Relaxed point defects in AlGe (P-1)

Each is one defect in a periodic cell, named by the atoms that it adds and removes. Nearby atoms may have rearranged, and its site needn't be the most stable one. Unless it was free, the lattice is the bulk crystal's, which may come from another functional.

One interstitial As atom (Al32AsGe32), relaxed in r2SCAN with the lattice free:
65
Lattice="-2.3692 11.191 0.0108 -10.3587 -1.3192 -5.4012 -10.9035 -6.0579 5.3563" pbc="T T T"
Ge -10.527 -1.684 -4.29
Ge -12.923 1.985 -4.27
Ge -10.913 5.76 -4.216
Al -12.757 -0.478 -3.857
Al -10.782 3.325 -3.76
Al -15.017 3.283 -3.748
Al -12.989 7.079 -3.73
Al -8.354 -0.314 -3.456
Al -10.673 -0.852 -1.849
Al -14.791 -0.788 -1.823
Al -4.022 2.841 -1.66
Al -12.615 2.915 -1.72
Al -8.438 3.174 -1.684
Al -6.184 6.578 -1.722
Al -14.793 6.663 -1.657
Al -10.594 6.742 -1.741
Al -16.679 -4.491 -1.559
Al -5.52 -1.199 -1.638
As -6.722 0.842 -1.646
Al -16.825 2.896 -1.631
Ge -18.795 -3.176 -1.174
Ge -14.497 -3.186 -1.153
Ge -12.702 0.478 -1.21
Ge -14.679 4.218 -1.18
Ge -10.562 4.338 -1.152
Ge -3.58 0.413 -1.131
Ge -16.822 0.461 -1.127
Ge -18.886 4.239 -1.096
Ge -6.111 4.201 -1.082
Ge -8.33 7.677 -1.097
Ge -4.055 7.857 -1.122
Ge -12.659 7.999 -1.137
Ge -9.124 0.859 -0.984
Al -6.712 0.851 0.886
Ge -15.214 -4.124 1.113
Ge -10.974 -4.084 1.135
Ge -19.593 -4.001 1.101
Ge -4.553 -0.458 1.099
Ge -13.142 -0.339 1.146
Ge -15.282 3.357 1.138
Ge -17.451 -0.481 1.169
Ge -8.923 -0.341 1.237
Ge -19.654 3.349 1.176
Ge -6.837 3.331 1.206
Ge -11.057 3.401 1.175
Ge -9.057 7.094 1.232
Ge -4.762 7.057 1.186
Al -15.308 0.895 1.517
Al -17.395 4.605 1.52
Al -13.072 -2.793 1.61
Al -8.812 -2.8 1.622
Al -19.549 0.872 1.57
Al -11.002 0.963 1.75
Al -13.146 4.675 1.651
Al -8.899 4.664 1.721
Al -6.864 8.32 1.744
Al -17.34 -2.966 1.816
Al -10.6 -3.134 3.723
Al -8.561 0.591 3.658
Al -12.855 0.548 3.765
Al -14.835 4.227 3.759
Al -10.696 4.29 3.798
Ge -12.744 -1.904 4.197
Ge -12.747 5.625 4.227
Ge -10.667 1.851 4.288
